Relaxed structures from a DFT study of these cases:
- the reaction Zn* + TMEDA(g) → Zn(TMEDA)* (TMEDA = tetramethylethylenediamine) at a top Zn atom (originally bonded to 4 F and 1 O) on fluorinated wurtzite ZnO(10-10), with 11.9 F per nm²
- the reaction Zn(TMEDA)* + 2 F* → Zn vacancy + ZnF2(TMEDA)(g) (TMEDA = tetramethylethylenediamine) at a top Zn atom (originally bonded to 4 F and 1 O) on fluorinated wurtzite ZnO(10-10), with 11.9 F per nm²
- the reaction Zn* + 2 F* → Zn vacancy + ZnF2(g) at a top Zn atom (originally bonded to 4 F and 1 O) on fluorinated wurtzite ZnO(10-10), with 11.9 F per nm²
- the reaction Zn* + 2 F* + TMEDA(g) → Zn vacancy + ZnF2(TMEDA)(g) (TMEDA = tetramethylethylenediamine) at a top Zn atom (originally bonded to 4 F and 1 O) on fluorinated wurtzite ZnO(10-10), with 11.9 F per nm²
- a top Zn atom (originally bonded to 4 F and 1 O) carrying 1 TMEDA (TMEDA = tetramethylethylenediamine) on fluorinated wurtzite ZnO(10-10), with 11.9 F per nm²

They can include metastable forms and reference structures, such as a clean host or a free molecule. Learned potentials proposed many of the starting structures, and made any amorphous part.

A slab (C6F32H16N2O48Zn64), relaxed in r2SCAN+rVV10 with the first 72 atoms held:
168
Lattice="12.232 0 0 -5.4269 10.9622 0 0 0 32.5" pbc="T T F"
F 7.604 2.604 6
F 3.189 5.344 6
F -1.225 8.085 6
F 6.592 10.825 6
F 5.708 0.108 6.566
F 1.293 2.848 6.566
F 9.11 5.589 6.566
F 4.696 8.329 6.566
Zn 0.763 1.065 7.164
Zn 8.58 3.806 7.164
Zn 4.166 6.546 7.164
Zn -0.249 9.287 7.164
Zn 6.806 1.475 7.353
Zn 2.391 4.216 7.353
Zn -2.023 6.957 7.353
Zn 5.794 9.697 7.353
O 2.419 0.333 7.753
O 10.237 3.073 7.753
O 5.822 5.814 7.753
O 1.407 8.554 7.753
F 8.484 0.379 7.923
F 4.069 3.119 7.923
F -0.345 5.86 7.923
F 7.472 8.6 7.923
O 11.643 0.29 8.563
Zn 10.093 1.431 8.645
O 7.228 3.031 8.563
Zn 5.678 4.171 8.645
O 2.813 5.771 8.563
Zn 1.264 6.912 8.645
O -1.601 8.512 8.563
Zn -3.151 9.652 8.645
Zn 3.641 1.34 8.679
Zn -0.774 4.081 8.679
Zn 7.043 6.822 8.679
Zn 2.629 9.562 8.679
F 5.519 0.695 8.988
F 1.105 3.436 8.988
F 8.922 6.176 8.988
F 4.507 8.917 8.988
Zn 12.2 0.006 10.413
Zn 7.785 2.747 10.413
Zn 3.371 5.487 10.413
Zn -1.044 8.228 10.413
O 9.46 1.704 10.505
O 5.045 4.444 10.505
O 0.63 7.185 10.505
O -3.784 9.925 10.505
O 3.331 1.725 10.573
O -1.083 4.466 10.573
O 6.734 7.206 10.573
O 2.319 9.947 10.573
Zn 6.114 0.017 10.766
Zn 1.699 2.757 10.766
Zn -2.716 5.498 10.766
Zn 5.102 8.238 10.766
Zn 9.171 0.023 11.44
Zn 10.832 2.724 11.447
Zn 4.756 2.763 11.44
Zn 0.342 5.504 11.44
Zn 6.417 5.465 11.447
Zn -4.073 8.244 11.44
Zn 2.002 8.205 11.447
Zn -2.412 10.946 11.447
O 0.27 1.677 11.48
O 6.446 1.766 11.519
O 8.087 4.417 11.48
O 2.031 4.507 11.519
O -2.384 7.247 11.519
O 3.673 7.158 11.48
O -0.742 9.898 11.48
O 5.433 9.988 11.519
O 2.469 0.301 13.336
O 8.65 0.375 13.302
O 10.294 3.027 13.315
O 4.241 3.125 13.307
O 5.894 5.794 13.337
O -0.17 5.856 13.332
Zn 4.201 6.813 13.35
O 1.471 8.533 13.306
O 7.645 8.609 13.314
Zn 0.796 1.349 13.354
Zn 6.981 1.405 13.375
Zn 8.626 4.073 13.35
Zn 2.568 4.156 13.377
Zn -1.841 6.899 13.385
Zn -0.219 9.539 13.352
Zn 5.971 9.637 13.377
Zn 3.914 1.37 14.044
Zn -0.516 4.111 14.081
Zn 7.345 6.85 14.057
Zn 2.881 9.596 14.07
O 5.55 0.335 14.214
O 1.145 3.094 14.241
O 8.976 5.811 14.248
O 4.534 8.569 14.224
O 11.667 0.35 14.332
O 7.261 3.078 14.323
O 2.859 5.811 14.35
O -1.584 8.567 14.347
Zn 9.976 1.373 14.383
Zn 5.586 4.117 14.386
Zn 1.181 6.865 14.407
Zn -3.251 9.601 14.415
F 3.313 1.93 15.852
F -1.287 4.321 15.875
F 6.754 7.513 15.851
F 2.294 10.281 15.852
Zn 1.445 2.781 16.142
Zn 9.296 5.398 16.148
Zn 4.858 8.18 16.101
Zn 0.403 10.926 16.112
Zn 0.071 0.107 16.179
O 9.371 1.632 16.221
Zn 7.831 2.811 16.192
O 5.055 4.406 16.227
Zn 3.465 5.543 16.21
O 0.752 7.395 16.171
Zn -0.894 8.298 16.206
O -3.822 9.902 16.27
F 6.215 1.759 16.894
F -2.52 7.201 16.888
F 5.293 9.965 16.878
O 0.23 1.747 17.083
F 2.252 4.243 17.125
O 8.036 4.438 17.113
O 3.755 7.151 17.145
O -0.817 9.966 17.099
Zn 10.733 2.48 17.439
Zn 4.506 2.882 17.41
Zn 8.032 8.314 17.416
Zn 9.041 0.096 17.457
Zn 2.035 7.937 17.485
Zn 6.351 5.19 17.6
Zn -2.479 10.711 17.608
F 3.426 1.525 18.322
F 6.996 6.932 18.294
F 2.595 9.667 18.283
F -1.197 4.153 18.404
F 9.875 1.263 18.775
F 5.313 4.019 18.803
F -3.346 9.396 18.816
F 1.18 6.88 18.939
Zn 0.056 5.389 19.122
H 1.033 2.416 19.383
H 2.87 3.905 19.547
H -2.856 6.845 19.468
H 9.299 5.101 19.773
C -2.682 6.066 20.208
H -1.102 8.15 20.227
H -0.398 2.63 20.392
C 0.681 2.772 20.352
N 1.026 4.201 20.505
C 2.495 4.357 20.461
H 2.754 5.414 20.46
N -1.257 6.09 20.597
C -0.901 7.452 21.039
H 1.159 2.186 21.145
H 8.911 6.267 21.075
H 2.96 3.855 21.316
H 0.157 7.513 21.283
H -1.563 4.188 21.39
C -0.998 5.085 21.654
C 0.484 4.754 21.77
H -1.504 7.735 21.91
H 1.054 5.656 22.002
H 0.644 4.042 22.59
H -1.376 5.443 22.62

A slab (C6F32H16N2O48Zn64), relaxed in r2SCAN+rVV10 with the first 72 atoms held:
168
Lattice="12.232 0 0 -5.4269 10.9622 0 0 0 32.5" pbc="T T F"
F 7.604 2.604 6
F 3.189 5.344 6
F -1.225 8.085 6
F 6.592 10.825 6
F 5.708 0.108 6.566
F 1.293 2.848 6.566
F 9.11 5.589 6.566
F 4.696 8.329 6.566
Zn 0.763 1.065 7.164
Zn 8.58 3.806 7.164
Zn 4.166 6.546 7.164
Zn -0.249 9.287 7.164
Zn 6.806 1.475 7.353
Zn 2.391 4.216 7.353
Zn -2.023 6.957 7.353
Zn 5.794 9.697 7.353
O 2.419 0.333 7.753
O 10.237 3.073 7.753
O 5.822 5.814 7.753
O 1.407 8.554 7.753
F 8.484 0.379 7.923
F 4.069 3.119 7.923
F -0.345 5.86 7.923
F 7.472 8.6 7.923
O 11.643 0.29 8.563
Zn 10.093 1.431 8.645
O 7.228 3.031 8.563
Zn 5.678 4.171 8.645
O 2.813 5.771 8.563
Zn 1.264 6.912 8.645
O -1.601 8.512 8.563
Zn -3.151 9.652 8.645
Zn 3.641 1.34 8.679
Zn -0.774 4.081 8.679
Zn 7.043 6.822 8.679
Zn 2.629 9.562 8.679
F 5.519 0.695 8.988
F 1.105 3.436 8.988
F 8.922 6.176 8.988
F 4.507 8.917 8.988
Zn 12.2 0.006 10.413
Zn 7.785 2.747 10.413
Zn 3.371 5.487 10.413
Zn -1.044 8.228 10.413
O 9.46 1.704 10.505
O 5.045 4.444 10.505
O 0.63 7.185 10.505
O -3.784 9.925 10.505
O 3.331 1.725 10.573
O -1.083 4.466 10.573
O 6.734 7.206 10.573
O 2.319 9.947 10.573
Zn 6.114 0.017 10.766
Zn 1.699 2.757 10.766
Zn -2.716 5.498 10.766
Zn 5.102 8.238 10.766
Zn 9.171 0.023 11.44
Zn 10.832 2.724 11.447
Zn 4.756 2.763 11.44
Zn 0.342 5.504 11.44
Zn 6.417 5.465 11.447
Zn -4.073 8.244 11.44
Zn 2.002 8.205 11.447
Zn -2.412 10.946 11.447
O 0.27 1.677 11.48
O 6.446 1.766 11.519
O 8.087 4.417 11.48
O 2.031 4.507 11.519
O -2.384 7.247 11.519
O 3.673 7.158 11.48
O -0.742 9.898 11.48
O 5.433 9.988 11.519
O 2.469 0.301 13.336
O 8.65 0.375 13.302
O 10.295 3.027 13.316
O 4.241 3.125 13.307
Zn 8.626 4.073 13.35
O 5.894 5.794 13.337
O -0.171 5.856 13.332
Zn 4.201 6.813 13.35
O 1.471 8.534 13.306
O 7.645 8.609 13.314
Zn 0.796 1.349 13.354
Zn 6.981 1.405 13.375
Zn 2.568 4.156 13.377
Zn -1.841 6.899 13.385
Zn -0.22 9.539 13.352
Zn 5.971 9.637 13.377
Zn 3.914 1.37 14.044
Zn -0.516 4.112 14.081
Zn 7.344 6.85 14.057
Zn 2.882 9.596 14.069
O 5.55 0.335 14.214
O 1.145 3.094 14.241
O 8.975 5.811 14.249
O 4.534 8.569 14.224
O 11.667 0.35 14.332
O 7.261 3.078 14.323
O 2.859 5.811 14.349
O -1.585 8.567 14.347
Zn 9.976 1.374 14.383
Zn 5.585 4.117 14.386
Zn 1.182 6.865 14.406
Zn -3.251 9.601 14.415
F 3.312 1.931 15.852
F -1.287 4.321 15.876
F 6.754 7.513 15.851
F 2.294 10.281 15.852
Zn 1.444 2.781 16.142
Zn 9.295 5.398 16.148
Zn 4.858 8.18 16.101
Zn 0.403 10.926 16.112
Zn 0.071 0.107 16.18
O 9.371 1.633 16.222
Zn 7.831 2.811 16.192
O 5.054 4.406 16.227
Zn 3.464 5.544 16.21
O 0.752 7.395 16.17
Zn -0.894 8.298 16.206
O -3.822 9.902 16.27
F 6.215 1.759 16.894
F -2.52 7.2 16.889
F 5.293 9.965 16.878
O 0.23 1.747 17.084
F 2.251 4.243 17.124
O 8.036 4.438 17.113
O 3.755 7.151 17.145
O -0.817 9.966 17.099
Zn 10.733 2.48 17.44
Zn 4.506 2.881 17.41
Zn 8.032 8.313 17.416
Zn 9.042 0.097 17.457
Zn 2.034 7.938 17.484
Zn 6.35 5.191 17.599
Zn -2.479 10.71 17.608
F 3.426 1.524 18.323
F 6.995 6.933 18.294
F 2.596 9.668 18.282
F -1.197 4.154 18.406
F 9.875 1.263 18.776
F 5.314 4.019 18.803
F -3.345 9.395 18.816
F 1.176 6.886 18.939
Zn 0.054 5.392 19.122
H 1.038 2.422 19.388
H 2.873 3.911 19.543
H -2.864 6.834 19.47
H 9.298 5.091 19.786
C -2.684 6.061 20.214
H -1.112 8.151 20.222
H -0.391 2.636 20.399
C 0.687 2.779 20.356
H 2.756 5.426 20.446
N 1.031 4.21 20.504
C 2.499 4.368 20.455
N -1.258 6.092 20.599
C -0.907 7.457 21.035
H 8.911 6.265 21.083
H 1.168 2.197 21.15
H 2.968 3.873 21.312
H 0.152 7.523 21.277
H -1.554 4.192 21.399
C -0.992 5.091 21.658
C 0.492 4.765 21.769
H -1.508 7.74 21.907
H 1.06 5.67 21.995
H 0.658 4.058 22.591
H -1.367 5.451 22.624

A slab (C6F32H16N2O48Zn64), relaxed in r2SCAN+rVV10 with the first 72 atoms held:
168
Lattice="12.232 0 0 -5.4269 10.9622 0 0 0 32.5" pbc="T T F"
F 7.604 2.604 6
F 3.189 5.344 6
F -1.225 8.085 6
F 6.592 10.825 6
F 5.708 0.108 6.566
F 1.293 2.848 6.566
F 9.11 5.589 6.566
F 4.696 8.329 6.566
Zn 0.763 1.065 7.164
Zn 8.58 3.806 7.164
Zn 4.166 6.546 7.164
Zn -0.249 9.287 7.164
Zn 6.806 1.475 7.353
Zn 2.391 4.216 7.353
Zn -2.023 6.957 7.353
Zn 5.794 9.697 7.353
O 2.419 0.333 7.753
O 10.237 3.073 7.753
O 5.822 5.814 7.753
O 1.407 8.554 7.753
F 8.484 0.379 7.923
F 4.069 3.119 7.923
F -0.345 5.86 7.923
F 7.472 8.6 7.923
O 11.643 0.29 8.563
Zn 10.093 1.431 8.645
O 7.228 3.031 8.563
Zn 5.678 4.171 8.645
O 2.813 5.771 8.563
Zn 1.264 6.912 8.645
O -1.601 8.512 8.563
Zn -3.151 9.652 8.645
Zn 3.641 1.34 8.679
Zn -0.774 4.081 8.679
Zn 7.043 6.822 8.679
Zn 2.629 9.562 8.679
F 5.519 0.695 8.988
F 1.105 3.436 8.988
F 8.922 6.176 8.988
F 4.507 8.917 8.988
Zn 12.2 0.006 10.413
Zn 7.785 2.747 10.413
Zn 3.371 5.487 10.413
Zn -1.044 8.228 10.413
O 9.46 1.704 10.505
O 5.045 4.444 10.505
O 0.63 7.185 10.505
O -3.784 9.925 10.505
O 3.331 1.725 10.573
O -1.083 4.466 10.573
O 6.734 7.206 10.573
O 2.319 9.947 10.573
Zn 6.114 0.017 10.766
Zn 1.699 2.757 10.766
Zn -2.716 5.498 10.766
Zn 5.102 8.238 10.766
Zn 9.171 0.023 11.44
Zn 10.832 2.724 11.447
Zn 4.756 2.763 11.44
Zn 0.342 5.504 11.44
Zn 6.417 5.465 11.447
Zn -4.073 8.244 11.44
Zn 2.002 8.205 11.447
Zn -2.412 10.946 11.447
O 0.27 1.677 11.48
O 6.446 1.766 11.519
O 8.087 4.417 11.48
O 2.031 4.507 11.519
O -2.384 7.247 11.519
O 3.673 7.158 11.48
O -0.742 9.898 11.48
O 5.433 9.988 11.519
O 2.509 0.298 13.302
O 8.664 0.378 13.31
Zn 0.849 1.331 13.327
O 10.275 3.051 13.311
O 5.897 5.762 13.339
O -0.197 5.881 13.331
Zn 4.231 6.817 13.336
O 1.473 8.521 13.302
O 7.628 8.58 13.309
Zn -0.221 9.534 13.35
Zn 6.97 1.397 13.38
O 4.229 3.094 13.358
Zn 8.587 4.072 13.357
Zn 2.586 4.162 13.366
Zn -1.869 6.926 13.385
Zn 5.989 9.66 13.385
Zn 2.901 9.584 14.025
Zn -0.585 4.162 14.087
Zn 7.329 6.832 14.085
O 5.601 0.274 14.209
Zn 3.944 1.345 14.191
O 1.083 3.135 14.157
O 4.564 8.569 14.222
Zn 10.017 1.378 14.345
O 8.985 5.802 14.265
O 2.821 5.852 14.301
O -1.606 8.585 14.343
O 11.723 0.376 14.369
O 7.268 3.055 14.367
Zn 1.132 6.889 14.41
Zn -3.28 9.623 14.379
Zn 5.581 4.086 14.455
F 2.649 1.29 15.776
F 6.721 7.418 15.895
F 2.323 10.039 15.877
F 5.014 2.069 16.015
Zn 1.296 2.747 15.985
F -1.156 4.335 16.001
Zn 9.383 5.418 16.146
Zn 3.51 5.724 16.104
Zn 4.907 8.233 16.117
Zn 0.023 0.115 16.249
Zn 5.833 0.168 16.177
O 9.509 1.63 16.19
Zn 7.896 2.764 16.206
O 0.672 7.415 16.196
Zn -0.941 8.414 16.21
O -3.944 9.82 16.205
O 5.139 4.713 16.25
F 2.474 4.078 16.864
F -2.515 7.238 16.889
F 5.255 10.005 16.914
O 8.187 4.387 17.122
O 3.654 7.29 17.119
O -0.876 10.101 17.064
Zn 2.021 8.27 17.169
F 7.081 1.252 17.278
O 0.305 1.778 17.27
Zn 4.352 3.202 17.434
Zn -2.578 10.858 17.377
Zn 8.85 0.144 17.474
Zn 10.619 2.437 17.532
Zn 8.057 8.337 17.451
Zn 6.532 5.224 17.567
H 1.185 5.793 18.084
F 3.054 1.881 18.309
F 7.097 6.944 18.355
F 2.478 9.662 18.394
F -3.483 9.685 18.736
F 9.852 1.088 18.811
F 5.527 3.949 18.762
Zn 1.031 2.666 18.888
F -0.888 3.504 18.904
H 3.32 5.224 18.934
H -0.221 5.58 19.124
C 0.856 5.715 19.119
H 1.124 6.633 19.66
N 1.509 4.551 19.758
C 2.95 4.839 19.882
H 3.518 3.95 20.145
H 11.653 0.583 20.39
H -3.688 10.876 20.412
H 3.121 5.617 20.636
H 3.006 1.097 20.758
N 1.044 1.866 20.803
H -1.047 2.181 20.936
C 2.005 0.767 21.031
H -0.174 4.32 20.964
C -0.326 1.38 21.085
C 0.909 4.326 21.094
C 1.383 3.012 21.683
H 2.466 3.025 21.807
H 1.174 5.152 21.767
H 1.989 0.474 22.088
H -0.381 1.005 22.114
H 0.941 2.862 22.675

A slab (C6F32H16N2O48Zn64), relaxed in r2SCAN+rVV10 with the first 72 atoms held:
168
Lattice="12.232 0 0 -5.4269 10.9622 0 0 0 32.5" pbc="T T F"
F 7.604 2.604 6
F 3.189 5.344 6
F -1.225 8.085 6
F 6.592 10.825 6
F 5.708 0.108 6.566
F 1.293 2.848 6.566
F 9.11 5.589 6.566
F 4.696 8.329 6.566
Zn 0.763 1.065 7.164
Zn 8.58 3.806 7.164
Zn 4.166 6.546 7.164
Zn -0.249 9.287 7.164
Zn 6.806 1.475 7.353
Zn 2.391 4.216 7.353
Zn -2.023 6.957 7.353
Zn 5.794 9.697 7.353
O 2.419 0.333 7.753
O 10.237 3.073 7.753
O 5.822 5.814 7.753
O 1.407 8.554 7.753
F 8.484 0.379 7.923
F 4.069 3.119 7.923
F -0.345 5.86 7.923
F 7.472 8.6 7.923
O 11.643 0.29 8.563
Zn 10.093 1.431 8.645
O 7.228 3.031 8.563
Zn 5.678 4.171 8.645
O 2.813 5.771 8.563
Zn 1.264 6.912 8.645
O -1.601 8.512 8.563
Zn -3.151 9.652 8.645
Zn 3.641 1.34 8.679
Zn -0.774 4.081 8.679
Zn 7.043 6.822 8.679
Zn 2.629 9.562 8.679
F 5.519 0.695 8.988
F 1.105 3.436 8.988
F 8.922 6.176 8.988
F 4.507 8.917 8.988
Zn 12.2 0.006 10.413
Zn 7.785 2.747 10.413
Zn 3.371 5.487 10.413
Zn -1.044 8.228 10.413
O 9.46 1.704 10.505
O 5.045 4.444 10.505
O 0.63 7.185 10.505
O -3.784 9.925 10.505
O 3.331 1.725 10.573
O -1.083 4.466 10.573
O 6.734 7.206 10.573
O 2.319 9.947 10.573
Zn 6.114 0.017 10.766
Zn 1.699 2.757 10.766
Zn -2.716 5.498 10.766
Zn 5.102 8.238 10.766
Zn 9.171 0.023 11.44
Zn 10.832 2.724 11.447
Zn 4.756 2.763 11.44
Zn 0.342 5.504 11.44
Zn 6.417 5.465 11.447
Zn -4.073 8.244 11.44
Zn 2.002 8.205 11.447
Zn -2.412 10.946 11.447
O 0.27 1.677 11.48
O 6.446 1.766 11.519
O 8.087 4.417 11.48
O 2.031 4.507 11.519
O -2.384 7.247 11.519
O 3.673 7.158 11.48
O -0.742 9.898 11.48
O 5.433 9.988 11.519
O 2.488 0.3 13.329
O 8.632 0.343 13.325
Zn 0.813 1.341 13.344
O 10.276 3.003 13.294
O 4.257 3.152 13.305
O -0.177 5.841 13.347
O 5.877 5.816 13.327
O 1.444 8.441 13.347
O 7.665 8.63 13.306
Zn -0.2 9.526 13.347
Zn 6.992 1.422 13.373
Zn 8.635 4.084 13.351
Zn 2.586 4.19 13.375
Zn 4.178 6.837 13.361
Zn -1.838 6.897 13.382
Zn 5.982 9.645 13.373
Zn 3.935 1.382 14.001
Zn -0.505 4.07 14.026
Zn 7.324 6.875 14.036
Zn 2.85 9.56 14.062
O 5.563 0.335 14.191
O 1.17 3.096 14.204
O 8.952 5.836 14.229
O 4.539 8.595 14.215
O 11.672 0.36 14.316
O 7.271 3.09 14.327
Zn 9.977 1.361 14.385
Zn 5.603 4.141 14.387
O 2.832 5.841 14.364
O -1.545 8.55 14.369
Zn -3.216 9.598 14.411
Zn 1.113 6.814 14.548
F 3.369 1.923 15.816
F -1.424 4.234 15.75
F 6.744 7.591 15.813
F 2.044 9.855 15.869
Zn 5.775 0.011 16.099
Zn 1.522 2.795 16.098
Zn 9.271 5.45 16.127
Zn 4.879 8.294 16.113
Zn 0.108 0.184 16.161
O 9.405 1.655 16.223
Zn 7.857 2.819 16.195
O 5.1 4.487 16.223
Zn 3.531 5.646 16.2
Zn -0.891 8.261 16.239
O -3.807 9.955 16.234
O 0.594 7.068 16.433
F 6.212 1.785 16.842
F -2.596 7.255 16.851
F 5.39 10.024 16.948
O 0.238 1.842 17.013
F 2.442 4.203 17.045
O 8.087 4.437 17.128
O 3.645 7.308 17.055
O -0.822 9.944 17.082
Zn 10.833 2.765 17.377
Zn 4.494 2.946 17.393
Zn 2.028 8.265 17.398
Zn 7.968 8.389 17.388
Zn 9.276 0.329 17.624
Zn 6.409 5.192 17.61
Zn -2.472 10.731 17.594
F -0.95 4.513 18.149
F 6.901 6.996 18.233
F 3.466 1.534 18.276
F 2.783 9.944 18.3
Zn 0.133 6.124 18.504
F 10.033 1.651 18.806
F 5.379 4.01 18.788
F -3.458 9.495 18.784
H 1.69 3.261 19.008
F 1.046 7.805 18.974
H 3.251 5.096 19.055
H -3.14 6.95 19.226
H 9.455 5.221 19.384
H -1.573 8.596 19.817
C 1.262 3.638 19.932
C 2.772 5.505 19.938
C -2.703 6.192 19.867
H 2.852 6.59 19.924
H 0.225 3.314 19.983
N 1.349 5.113 19.958
N -1.292 6.535 20.119
C -1.237 7.928 20.606
H 1.82 3.219 20.777
H 3.289 5.104 20.818
H 8.964 6.183 20.807
H -1.13 4.61 20.904
H -0.222 8.201 20.875
C -0.77 5.611 21.149
C 0.743 5.629 21.208
H 1.103 6.648 21.348
H -1.902 8.042 21.472
H 1.092 5.03 22.059
H -1.184 5.88 22.13
